Relaxed structures: Fd-3m LaRh2(100) on P-3m1 Sb2Te(0001)

5 cells of LaRh2(100) on 9 of Sb2Te(0001), with [001] along [1-100]; the film is strained by +1.8% and −2.0% in the plane and +0.3% along its normal. The learned potential PET-MAD placed the film on the substrate, for up to three pairs of terminations. DFT then relaxed up to 6 Å on each side of the interface, with the rest of the substrate held and the rest of the film rigid, and the same atoms of each slab alone.

The interface (35 La, 70 Rh, 54 Sb and 27 Te atoms), relaxed in r2SCAN+rVV10:
186
Lattice="0 7.4751 0 -19.4208 -3.7375 0 0 0 43.2" pbc="T T F"
Te -15.105 -1.245 6.79
Te -10.789 -1.245 6.79
Te -6.473 -1.245 6.79
Te -17.263 2.493 6.79
Te -12.947 2.493 6.79
Te -8.631 2.493 6.79
Te -4.315 2.493 6.79
Te 0 2.493 6.79
Te -2.158 6.23 6.79
Sb -17.258 -2.487 8.469
Sb -12.943 -2.487 8.469
Sb -19.416 1.251 8.469
Sb -15.1 1.25 8.469
Sb -10.785 1.25 8.469
Sb -6.469 1.25 8.469
Sb -2.153 1.25 8.469
Sb -8.627 4.988 8.469
Sb -4.311 4.988 8.469
Te -17.262 0.002 10.432
Te -12.947 0.002 10.432
Te -8.631 0.002 10.432
Te -4.315 0.002 10.432
Te 0.001 0.002 10.432
Te -15.104 3.739 10.432
Te -10.789 3.739 10.432
Te -6.473 3.739 10.432
Te -2.157 3.739 10.432
Sb -15.105 -1.246 12.351
Sb -10.789 -1.246 12.351
Sb -6.474 -1.246 12.351
Sb -17.263 2.492 12.351
Sb -12.947 2.492 12.351
Sb -8.632 2.492 12.351
Sb -4.316 2.492 12.351
Sb 0 2.492 12.351
Sb -2.158 6.229 12.351
Te -17.263 -2.492 14.042
Te -12.947 -2.492 14.042
Te -15.105 1.246 14.042
Te -10.789 1.246 14.042
Te -6.474 1.246 14.042
Te -2.158 1.246 14.042
Te -8.632 4.983 14.042
Te -4.316 4.983 14.042
Te 0 4.983 14.042
Sb -17.263 0 16.593
Sb -12.947 0 16.593
Sb -8.632 0 16.593
Sb -4.316 0 16.593
Sb 0 0 16.593
Sb -15.105 3.737 16.593
Sb -10.789 3.737 16.593
Sb -6.474 3.737 16.593
Sb -2.158 3.737 16.593
Sb -19.393 -1.19 18.141
Sb -15.104 -1.248 18.123
Sb -10.803 -1.23 18.111
Sb -6.478 -1.245 18.131
Sb -17.264 2.505 18.112
Sb -12.946 2.494 18.131
Sb -8.644 2.482 18.13
Sb -4.329 2.498 18.129
Sb -2.125 6.209 18.097
Sb -19.365 1.298 20.185
Sb -4.345 5.296 20.526
Sb -1.001 0.661 20.902
Sb -10.098 0.932 21.021
Sb -16.57 4.153 20.987
Sb -13.698 4.611 20.958
Sb -2.096 3.358 21.118
Sb -4.012 0.484 21.235
Sb -9.588 5.503 21.18
Sb -7.562 3.441 21.259
Sb -13.04 0.115 21.391
Sb -16.813 0.422 21.371
Sb -5.191 3.739 22.926
Sb -14.008 2.504 23.008
Rh -8.908 2.113 23.092
Rh -16.582 2.466 23.119
La -1.83 5.825 23.145
Rh -0.871 2.309 23.181
Rh -4.878 6.334 23.206
Rh -12.845 -1.686 23.294
Sb -6.968 0.468 23.375
Sb -10.785 4.097 23.37
Sb -18.633 -3.389 23.471
Sb -18.419 0.426 23.754
La -15.533 -2.002 23.966
La -11.404 0.821 24.2
La -3.557 1.456 24.404
La -7.835 4.985 24.38
Rh -12.692 3.781 25.142
Rh -6.808 2.296 25.231
Rh -10.719 -1.677 25.411
Rh -18.323 -1.629 25.363
Rh -16.468 0.329 25.436
Rh -8.745 0.27 25.38
Rh -1.007 0.313 25.4
Rh -4.915 4.186 25.436
Rh -3.024 6.004 25.446
Rh -14.621 2.073 25.471
La -1.581 3.395 26.134
La -13.553 -0.678 26.35
La -17.504 2.967 26.269
La -9.742 2.973 26.329
La -5.786 -0.529 26.363
Rh -16.448 -1.619 27.225
Rh -12.632 2.116 27.237
Rh -4.82 2.221 27.207
Rh -14.514 4.032 27.225
Rh -8.737 -1.602 27.267
Rh -18.408 0.254 27.306
Rh -10.693 0.263 27.264
Rh -2.886 0.369 27.311
Rh -6.801 4.03 27.289
Rh -0.976 5.934 27.273
La -7.752 1.241 28.224
La -0.003 1.235 28.209
La -11.638 4.918 28.202
La -15.514 1.209 28.314
La -3.816 4.929 28.264
Rh -14.551 -1.569 29.17
Rh -12.607 0.298 29.175
Rh -4.839 0.298 29.175
Rh -18.435 2.169 29.17
Rh -10.667 2.169 29.17
Rh -2.899 2.169 29.17
Rh -16.491 4.036 29.175
Rh -8.723 4.036 29.175
Rh -0.955 4.036 29.175
Rh -6.783 5.906 29.17
La -17.463 -0.635 30.13
La -9.694 -0.635 30.13
La -13.578 3.103 30.13
La -5.81 3.103 30.13
La -1.926 6.84 30.13
Rh -18.427 -3.439 31.091
Rh -12.612 -1.571 31.084
Rh -14.543 0.298 31.091
Rh -6.775 0.298 31.091
Rh -16.496 2.167 31.084
Rh -8.728 2.167 31.084
Rh -0.959 2.167 31.084
Rh -10.659 4.036 31.091
Rh -2.891 4.036 31.091
Rh -4.844 5.905 31.084
La -15.577 -2.558 32.053
La -11.693 1.179 32.053
La -3.925 1.179 32.053
La -7.809 4.917 32.053
La -0.041 4.917 32.053
Rh -18.452 -1.565 33.027
Rh -10.684 -1.565 33.027
Rh -16.468 0.313 33.038
Rh -8.7 0.313 33.038
Rh -0.932 0.313 33.038
Rh -14.568 2.173 33.027
Rh -6.8 2.173 33.027
Rh -12.584 4.051 33.038
Rh -4.816 4.051 33.038
Rh -2.916 5.91 33.027
La -13.713 -0.699 33.963
La -5.945 -0.699 33.963
La -17.598 3.038 33.963
La -9.829 3.038 33.963
La -2.061 3.038 33.963
Rh -18.432 0.325 34.818
Rh -10.663 0.325 34.818
Rh -2.895 0.325 34.818
Rh -14.547 4.063 34.818
Rh -6.779 4.063 34.818
Rh -16.563 -1.634 34.86
Rh -8.795 -1.634 34.86
Rh -12.679 2.103 34.86
Rh -4.91 2.103 34.86
Rh -1.026 5.841 34.86
La -15.588 1.31 36.138
La -7.82 1.31 36.138
La -0.051 1.31 36.138
La -11.704 5.047 36.138
La -3.936 5.047 36.138
Rh -12.65 -0.113 36.437
Rh -4.881 -0.113 36.437
Rh -16.534 3.625 36.437
Rh -8.765 3.625 36.437
Rh -0.997 3.625 36.437

The strained slab of Fd-3m LaRh2(100) alone (35 La and 70 Rh atoms), relaxed in r2SCAN+rVV10:
105
Lattice="0 7.4751 0 -19.4208 -3.7375 0 0 0 25.92" pbc="T T F"
Rh -12.592 -1.084 6.677
Rh -16.478 2.654 6.679
Rh -8.708 2.654 6.677
Rh -0.939 2.655 6.678
Rh -4.826 6.391 6.679
La -15.627 -2.565 6.957
La -11.74 1.17 6.955
La -3.972 1.172 6.958
La -7.856 4.907 6.954
La -0.089 4.91 6.954
Rh -16.548 0.394 8.222
Rh -8.78 0.394 8.222
Rh -1.012 0.395 8.221
Rh -12.665 4.132 8.222
Rh -4.895 4.131 8.223
Rh -18.401 -1.595 8.287
Rh -10.633 -1.596 8.287
Rh -14.517 2.142 8.287
Rh -6.748 2.142 8.287
Rh -2.865 5.88 8.287
La -13.708 -0.557 9.174
La -5.941 -0.557 9.174
La -17.593 3.18 9.174
La -9.825 3.181 9.173
La -2.055 3.182 9.175
Rh -16.457 -1.572 10.06
Rh -8.689 -1.572 10.059
Rh -18.443 0.31 10.078
Rh -10.674 0.31 10.078
Rh -2.906 0.31 10.078
Rh -12.573 2.166 10.059
Rh -4.804 2.166 10.06
Rh -14.559 4.048 10.078
Rh -6.79 4.047 10.078
Rh -0.92 5.904 10.059
La -15.556 1.284 11.046
La -7.787 1.284 11.046
La -0.019 1.284 11.046
La -11.671 5.021 11.046
La -3.903 5.022 11.046
Rh -14.541 -1.552 12.002
Rh -12.597 0.315 12.007
Rh -4.829 0.315 12.007
Rh -18.425 2.186 12.002
Rh -10.657 2.186 12.002
Rh -2.889 2.186 12.002
Rh -16.481 4.052 12.007
Rh -8.713 4.053 12.007
Rh -0.944 4.053 12.007
Rh -6.773 5.923 12.002
La -17.452 -0.618 12.962
La -9.684 -0.618 12.962
La -13.568 3.119 12.962
La -5.8 3.119 12.962
La -1.916 6.857 12.962
Rh -18.417 -3.423 13.922
Rh -12.602 -1.554 13.915
Rh -14.533 0.315 13.922
Rh -6.765 0.315 13.922
Rh -16.486 2.184 13.915
Rh -8.717 2.184 13.915
Rh -0.949 2.184 13.915
Rh -10.649 4.053 13.922
Rh -2.881 4.053 13.922
Rh -4.833 5.921 13.915
La -15.567 -2.542 14.885
La -11.683 1.196 14.885
La -3.914 1.196 14.885
La -7.799 4.933 14.885
La -0.03 4.933 14.885
Rh -18.442 -1.548 15.859
Rh -10.674 -1.548 15.859
Rh -16.458 0.33 15.87
Rh -8.69 0.33 15.87
Rh -0.921 0.33 15.87
Rh -14.558 2.19 15.859
Rh -6.789 2.19 15.859
Rh -12.574 4.067 15.87
Rh -4.805 4.067 15.87
Rh -2.905 5.927 15.859
La -13.703 -0.682 16.794
La -5.935 -0.682 16.794
La -17.587 3.055 16.794
La -9.819 3.055 16.794
La -2.051 3.055 16.794
Rh -18.421 0.342 17.65
Rh -10.653 0.342 17.65
Rh -2.885 0.342 17.65
Rh -14.537 4.08 17.65
Rh -6.769 4.08 17.65
Rh -16.553 -1.617 17.692
Rh -8.784 -1.617 17.692
Rh -12.668 2.12 17.692
Rh -4.9 2.12 17.692
Rh -1.016 5.858 17.692
La -15.578 1.327 18.97
La -7.809 1.326 18.97
La -0.041 1.327 18.97
La -11.693 5.064 18.97
La -3.925 5.064 18.97
Rh -12.639 -0.096 19.269
Rh -4.871 -0.096 19.269
Rh -16.523 3.641 19.269
Rh -8.755 3.641 19.269
Rh -0.987 3.641 19.269

The interface (35 La, 70 Rh, 54 Sb and 27 Te atoms), relaxed in r2SCAN+rVV10:
186
Lattice="0 7.4751 0 -19.4208 -3.7375 0 0 0 43.2" pbc="T T F"
Sb -19.416 -3.735 6.547
Sb -17.259 0.003 6.547
Sb -12.943 0.003 6.547
Sb -8.627 0.003 6.547
Sb -4.311 0.003 6.547
Sb -15.101 3.74 6.547
Sb -10.785 3.74 6.547
Sb -6.469 3.74 6.547
Sb -2.154 3.74 6.547
Sb -19.415 -1.238 8.062
Sb -15.1 -1.238 8.062
Sb -10.784 -1.238 8.062
Sb -6.468 -1.238 8.062
Sb -17.258 2.499 8.062
Sb -12.942 2.499 8.062
Sb -8.626 2.5 8.062
Sb -4.31 2.499 8.062
Sb -2.152 6.237 8.062
Sb -17.267 -2.494 10.364
Sb -15.109 1.243 10.364
Sb -10.793 1.243 10.364
Sb -6.477 1.243 10.364
Sb -2.162 1.243 10.364
Sb -12.951 4.981 10.364
Sb -8.635 4.981 10.364
Sb -4.319 4.981 10.364
Sb -0.004 4.981 10.364
Sb -17.263 0 11.878
Sb -12.947 0 11.878
Sb -8.632 0 11.878
Sb -4.316 0 11.878
Sb 0 0 11.878
Sb -15.105 3.737 11.878
Sb -10.789 3.737 11.878
Sb -6.474 3.737 11.878
Sb -2.158 3.737 11.878
Te -15.105 -1.246 14.428
Te -10.789 -1.246 14.428
Te -6.474 -1.246 14.428
Te -17.263 2.492 14.428
Te -12.947 2.492 14.428
Te -8.632 2.492 14.428
Te -4.316 2.492 14.428
Te 0 2.492 14.428
Te -2.158 6.229 14.428
Sb -17.263 -2.492 16.119
Sb -12.947 -2.492 16.119
Sb -15.105 1.246 16.119
Sb -10.789 1.246 16.119
Sb -6.474 1.246 16.119
Sb -2.158 1.246 16.119
Sb -8.632 4.983 16.119
Sb -4.316 4.983 16.119
Sb 0 4.983 16.119
Te -4.257 0.018 17.829
Te -15.077 3.751 17.913
Te -19.395 -3.665 18.044
Te -10.739 3.736 17.95
Te -2.16 3.764 18.038
Te -17.31 0.014 18.139
Te -13.057 0.016 18.143
Te -8.732 -0.011 18.133
Te -6.401 3.609 18.212
Sb -0.078 2.545 19.492
Sb -6.243 -0.906 19.773
Sb -13.172 2.419 19.775
Sb -10.72 -1.307 19.899
Sb -6.25 1.932 20.633
Te -0.839 6.143 21.13
Sb -3.42 1.545 21.238
Sb -15.614 2.328 21.379
Sb -14.76 -2.489 21.501
Te -10.716 1.205 21.463
Te -8.458 5.256 21.509
Sb -3.694 6.154 21.521
Te -11.989 4.481 22.861
La -8.519 2.61 23.342
La -17.586 0.537 23.447
Te -17.909 -3.015 23.712
Te -13.771 0.39 23.745
Te -5.922 0.51 23.666
Rh -3.878 2.378 23.693
Rh -0.13 6.107 23.665
Rh -15.638 -1.458 23.755
Rh -11.691 2.1 23.816
Te -1.684 3.84 23.793
Rh -7.793 -1.452 23.887
Te -5.776 4.259 24.118
La -10.472 -0.592 24.45
La -2.745 -0.248 24.544
La -14.631 3.439 24.609
Rh -11.759 4.254 25.563
Rh -15.534 0.626 25.716
Rh -7.77 0.649 25.667
Rh -17.394 2.518 25.652
Rh -3.69 4.443 25.698
Rh -13.544 -1.272 25.782
Rh -0.046 0.551 25.822
Rh -9.785 2.37 25.777
Rh -5.683 6.307 25.752
Rh -1.9 2.408 25.914
La -8.454 4.971 26.424
La -5.025 1.831 26.508
La -16.674 -2.003 26.611
La -0.691 5.149 26.625
La -12.517 1.439 26.701
Rh -11.524 -1.38 27.558
Rh -9.619 0.448 27.573
Rh -17.427 0.632 27.599
Rh -7.75 2.404 27.65
Rh -15.489 2.509 27.571
Rh -13.542 4.29 27.605
Rh -5.743 4.384 27.622
Rh -3.786 6.27 27.595
Rh -19.383 -1.323 27.69
Rh -1.904 0.522 27.675
La -14.505 -0.384 28.534
La -6.756 -0.367 28.518
La -18.352 3.386 28.573
La -10.578 3.421 28.558
La -2.866 3.394 28.554
Rh -17.41 -1.304 29.519
Rh -9.642 -1.304 29.519
Rh -19.35 0.566 29.524
Rh -11.582 0.567 29.524
Rh -3.814 0.567 29.524
Rh -13.526 2.433 29.519
Rh -5.758 2.433 29.519
Rh -15.466 4.304 29.524
Rh -7.698 4.304 29.524
Rh -1.874 6.171 29.519
La -12.553 -2.238 30.479
La -16.437 1.499 30.479
La -8.669 1.499 30.479
La -0.901 1.499 30.479
La -4.785 5.237 30.479
Rh -17.402 -3.171 31.439
Rh -15.471 -1.302 31.432
Rh -7.703 -1.302 31.432
Rh -13.518 0.566 31.439
Rh -5.75 0.566 31.439
Rh -19.355 2.435 31.432
Rh -11.587 2.435 31.432
Rh -3.818 2.435 31.432
Rh -9.634 4.304 31.439
Rh -1.866 4.304 31.439
La -18.436 -0.314 32.402
La -10.668 -0.314 32.402
La -2.9 -0.314 32.402
La -14.552 3.423 32.402
La -6.784 3.423 32.402
Rh -19.327 -3.186 33.387
Rh -13.543 -1.308 33.376
Rh -15.443 0.551 33.387
Rh -7.675 0.551 33.387
Rh -17.427 2.429 33.376
Rh -9.659 2.429 33.376
Rh -1.89 2.429 33.376
Rh -11.559 4.289 33.387
Rh -3.791 4.289 33.387
Rh -5.775 6.167 33.376
La -16.572 -2.174 34.311
La -12.688 1.564 34.311
La -4.92 1.564 34.311
La -8.804 5.301 34.311
La -1.036 5.301 34.311
Rh -11.654 -1.239 35.209
Rh -17.407 0.539 35.167
Rh -9.638 0.539 35.167
Rh -1.87 0.539 35.167
Rh -15.538 2.499 35.209
Rh -7.769 2.499 35.209
Rh -0.001 2.499 35.209
Rh -13.522 4.277 35.167
Rh -5.754 4.277 35.167
Rh -3.885 6.236 35.209
La -14.563 -0.445 36.486
La -6.795 -0.445 36.486
La -18.447 3.292 36.486
La -10.679 3.292 36.486
La -2.91 3.292 36.486
Rh -15.509 -2.76 36.786
Rh -19.393 0.978 36.786
Rh -11.624 0.978 36.786
Rh -3.856 0.978 36.786
Rh -7.74 4.715 36.786

The interface (35 La, 70 Rh, 54 Sb and 27 Te atoms), relaxed in r2SCAN+rVV10:
186
Lattice="0 7.4751 0 -19.4208 -3.7375 0 0 0 43.2" pbc="T T F"
Te -15.105 -1.245 6.887
Te -10.789 -1.245 6.887
Te -6.473 -1.245 6.887
Te -17.263 2.493 6.887
Te -12.947 2.493 6.887
Te -8.631 2.493 6.887
Te -4.315 2.493 6.887
Te 0 2.493 6.887
Te -2.158 6.23 6.887
Sb -17.258 -2.487 8.566
Sb -12.943 -2.487 8.566
Sb -19.416 1.251 8.566
Sb -15.1 1.25 8.566
Sb -10.785 1.25 8.566
Sb -6.469 1.25 8.566
Sb -2.153 1.25 8.566
Sb -8.627 4.988 8.566
Sb -4.311 4.988 8.566
Te -17.262 0.002 10.529
Te -12.947 0.002 10.529
Te -8.631 0.002 10.529
Te -4.315 0.002 10.529
Te 0.001 0.002 10.529
Te -15.104 3.739 10.529
Te -10.789 3.739 10.529
Te -6.473 3.739 10.529
Te -2.157 3.739 10.529
Sb -15.105 -1.246 12.448
Sb -10.789 -1.246 12.448
Sb -6.474 -1.246 12.448
Sb -17.263 2.492 12.448
Sb -12.947 2.492 12.448
Sb -8.632 2.492 12.448
Sb -4.316 2.492 12.448
Sb 0 2.492 12.448
Sb -2.158 6.229 12.448
Te -17.263 -2.492 14.139
Te -12.947 -2.492 14.139
Te -15.105 1.246 14.139
Te -10.789 1.246 14.139
Te -6.474 1.246 14.139
Te -2.158 1.246 14.139
Te -8.632 4.983 14.139
Te -4.316 4.983 14.139
Te 0 4.983 14.139
Sb -17.263 0 16.689
Sb -12.947 0 16.689
Sb -8.632 0 16.689
Sb -4.316 0 16.689
Sb 0 0 16.689
Sb -15.105 3.737 16.689
Sb -10.789 3.737 16.689
Sb -6.474 3.737 16.689
Sb -2.158 3.737 16.689
Sb -15.068 -1.247 18.24
Sb -10.793 -1.22 18.217
Sb -6.477 -1.241 18.231
Sb -17.268 2.495 18.204
Sb -8.633 2.504 18.186
Sb -4.3 2.498 18.234
Sb -0.019 2.485 18.223
Sb -2.183 6.255 18.217
Sb -12.98 2.482 18.253
Sb -1.804 1.007 20.367
Sb -12.773 4.831 20.373
Sb -4.251 4.996 20.369
Sb -15.52 1.068 20.544
Sb -7.213 1.041 21.053
Sb -10.393 1.741 21.13
Sb -19.201 2.645 21.113
Sb -4.469 0.214 21.576
Sb -1.84 3.685 21.579
Sb -9.448 4.652 21.642
Sb -15.122 3.733 21.655
Sb -6.658 3.883 21.729
Sb -17.51 -2.252 21.759
Sb -13.264 -0.176 21.79
Sb -17.441 0.797 23.08
Sb -12.385 3.429 23.145
Rh -6.495 -0.215 23.379
Rh -11.676 0.961 23.433
Rh -0.572 5.017 23.376
Sb -9.098 0.225 23.505
Rh -18.188 3.318 23.529
Rh -9.832 2.918 23.609
Sb -1.568 -0.048 23.676
La -4.155 5.011 23.805
Rh -8.03 5.111 23.807
Rh -15.85 -2.582 23.95
Rh -4.031 0.858 24.024
Rh -2.266 2.859 23.988
Rh -13.889 -0.725 24.192
La -14.88 1.973 24.6
La -6.82 2.277 24.616
La -18.838 -1.532 24.802
La -11.16 -1.759 24.873
Rh -17.771 1.186 25.693
Rh -9.965 1.145 25.829
Rh -11.975 2.924 25.762
Rh -4.246 2.929 25.84
Rh -6.159 4.928 25.814
Rh -15.916 -0.806 25.858
Rh -8.088 -0.712 25.855
Rh -13.977 4.766 25.851
Rh -0.298 6.773 25.868
Rh -2.218 1.166 25.987
La -1.466 4.208 26.491
La -5.059 0.044 26.618
La -9.007 3.89 26.61
La -16.888 3.88 26.66
La -12.885 0.278 26.768
Rh -15.87 1.175 27.648
Rh -17.85 -0.679 27.681
Rh -10.01 -0.743 27.699
Rh -8.052 1.158 27.704
Rh -0.264 1.161 27.74
Rh -13.889 2.939 27.683
Rh -6.146 3.004 27.711
Rh -11.924 4.825 27.68
Rh -4.181 4.882 27.68
Rh -2.196 6.743 27.791
La -14.886 -1.687 28.574
La -3.207 2.109 28.634
La -7.104 5.812 28.649
La -18.777 2.018 28.676
La -10.942 2.096 28.685
Rh -17.791 -2.604 29.606
Rh -11.954 -0.735 29.613
Rh -4.186 -0.735 29.613
Rh -13.907 1.134 29.606
Rh -6.138 1.134 29.606
Rh -15.838 3.002 29.613
Rh -8.07 3.002 29.613
Rh -0.301 3.002 29.613
Rh -10.022 4.871 29.606
Rh -2.254 4.871 29.606
La -16.814 0.198 30.566
La -9.046 0.198 30.566
La -1.277 0.198 30.566
La -12.93 3.935 30.566
La -5.161 3.935 30.566
Rh -15.84 -2.606 31.536
Rh -13.88 -0.762 31.541
Rh -6.112 -0.762 31.541
Rh -11.956 1.131 31.536
Rh -4.188 1.131 31.536
Rh -17.764 2.976 31.541
Rh -9.996 2.976 31.541
Rh -2.227 2.976 31.541
Rh -8.072 4.869 31.536
Rh -0.304 4.869 31.536
La -18.7 -1.725 32.429
La -10.931 -1.725 32.429
La -14.815 2.012 32.429
La -7.047 2.012 32.429
La -3.163 5.75 32.429
Rh -15.865 -0.663 33.385
Rh -8.097 -0.663 33.385
Rh -11.981 3.075 33.385
Rh -4.212 3.075 33.385
Rh -0.328 6.812 33.385
Rh -13.979 -2.586 33.522
Rh -17.863 1.151 33.522
Rh -10.094 1.151 33.522
Rh -2.326 1.151 33.522
Rh -6.21 4.889 33.522
La -12.831 0.104 34.356
La -5.063 0.104 34.356
La -16.715 3.842 34.356
La -8.947 3.842 34.356
La -1.179 3.842 34.356
Rh -17.721 -0.843 35.344
Rh -9.952 -0.843 35.344
Rh -15.81 1.212 35.311
Rh -8.042 1.212 35.311
Rh -0.274 1.212 35.311
Rh -13.837 2.895 35.344
Rh -6.068 2.895 35.344
Rh -11.926 4.95 35.311
Rh -4.158 4.95 35.311
Rh -2.184 6.632 35.344
La -15.399 -1.122 36.339
La -7.631 -1.122 36.339
La -19.284 2.615 36.339
La -11.515 2.615 36.339
La -3.747 2.615 36.339

The strained slab of Fd-3m LaRh2(100) alone (35 La and 70 Rh atoms), relaxed in r2SCAN+rVV10:
105
Lattice="0 7.4751 0 -19.4208 -3.7375 0 0 0 25.6" pbc="T T F"
Rh -15.759 -2.736 6.703
Rh -13.963 -0.65 6.703
Rh -6.195 -0.65 6.703
Rh -11.874 1.001 6.703
Rh -4.106 1.001 6.703
Rh -17.847 3.087 6.703
Rh -10.079 3.087 6.703
Rh -2.31 3.087 6.703
Rh -7.99 4.739 6.703
Rh -0.222 4.739 6.703
La -18.747 -1.694 6.982
La -10.979 -1.694 6.982
La -14.863 2.044 6.982
La -7.095 2.044 6.982
La -3.211 5.781 6.982
Rh -13.836 -2.645 8.415
Rh -15.888 -0.744 8.409
Rh -8.12 -0.744 8.409
Rh -17.721 1.092 8.415
Rh -9.952 1.092 8.415
Rh -2.184 1.092 8.415
Rh -12.004 2.993 8.409
Rh -4.236 2.993 8.409
Rh -6.068 4.83 8.415
Rh -0.352 6.731 8.409
La -12.918 0.172 9.293
La -5.15 0.172 9.293
La -16.802 3.91 9.293
La -9.034 3.91 9.293
La -1.266 3.91 9.293
Rh -17.808 -0.79 10.239
Rh -10.04 -0.79 10.239
Rh -15.795 1.131 10.241
Rh -8.027 1.131 10.241
Rh -0.259 1.131 10.241
Rh -13.924 2.947 10.239
Rh -6.156 2.947 10.239
Rh -11.911 4.868 10.241
Rh -4.143 4.868 10.241
Rh -2.272 6.685 10.239
La -14.859 -1.694 11.207
La -18.743 2.043 11.207
La -10.975 2.043 11.207
La -3.207 2.043 11.207
La -7.091 5.781 11.207
Rh -17.779 -2.63 12.193
Rh -11.942 -0.761 12.2
Rh -4.174 -0.761 12.2
Rh -13.895 1.108 12.193
Rh -6.126 1.108 12.193
Rh -15.826 2.976 12.2
Rh -8.058 2.976 12.2
Rh -0.289 2.977 12.2
Rh -10.01 4.845 12.193
Rh -2.242 4.845 12.193
La -16.802 0.172 13.153
La -9.034 0.172 13.153
La -1.265 0.172 13.153
La -12.918 3.91 13.153
La -5.149 3.91 13.153
Rh -15.829 -2.632 14.123
Rh -13.868 -0.788 14.127
Rh -6.1 -0.788 14.127
Rh -11.944 1.105 14.123
Rh -4.176 1.105 14.123
Rh -17.752 2.95 14.127
Rh -9.984 2.95 14.127
Rh -2.216 2.95 14.127
Rh -8.06 4.843 14.123
Rh -0.292 4.843 14.123
La -18.688 -1.751 15.016
La -10.919 -1.751 15.016
La -14.804 1.986 15.016
La -7.035 1.986 15.016
La -3.151 5.724 15.016
Rh -15.853 -0.689 15.972
Rh -8.085 -0.689 15.972
Rh -11.969 3.049 15.972
Rh -4.2 3.049 15.972
Rh -0.316 6.786 15.972
Rh -13.967 -2.612 16.109
Rh -17.851 1.125 16.109
Rh -10.082 1.125 16.109
Rh -2.314 1.125 16.109
Rh -6.198 4.863 16.109
La -12.819 0.079 16.943
La -5.051 0.079 16.943
La -16.703 3.816 16.943
La -8.935 3.816 16.943
La -1.167 3.816 16.943
Rh -17.709 -0.868 17.93
Rh -9.941 -0.868 17.93
Rh -15.798 1.187 17.898
Rh -8.03 1.186 17.898
Rh -0.262 1.187 17.898
Rh -13.825 2.869 17.93
Rh -6.056 2.869 17.93
Rh -11.914 4.924 17.898
Rh -4.146 4.924 17.898
Rh -2.172 6.607 17.93
La -15.387 -1.148 18.926
La -7.619 -1.148 18.926
La -19.272 2.589 18.926
La -11.503 2.589 18.926
La -3.735 2.589 18.926
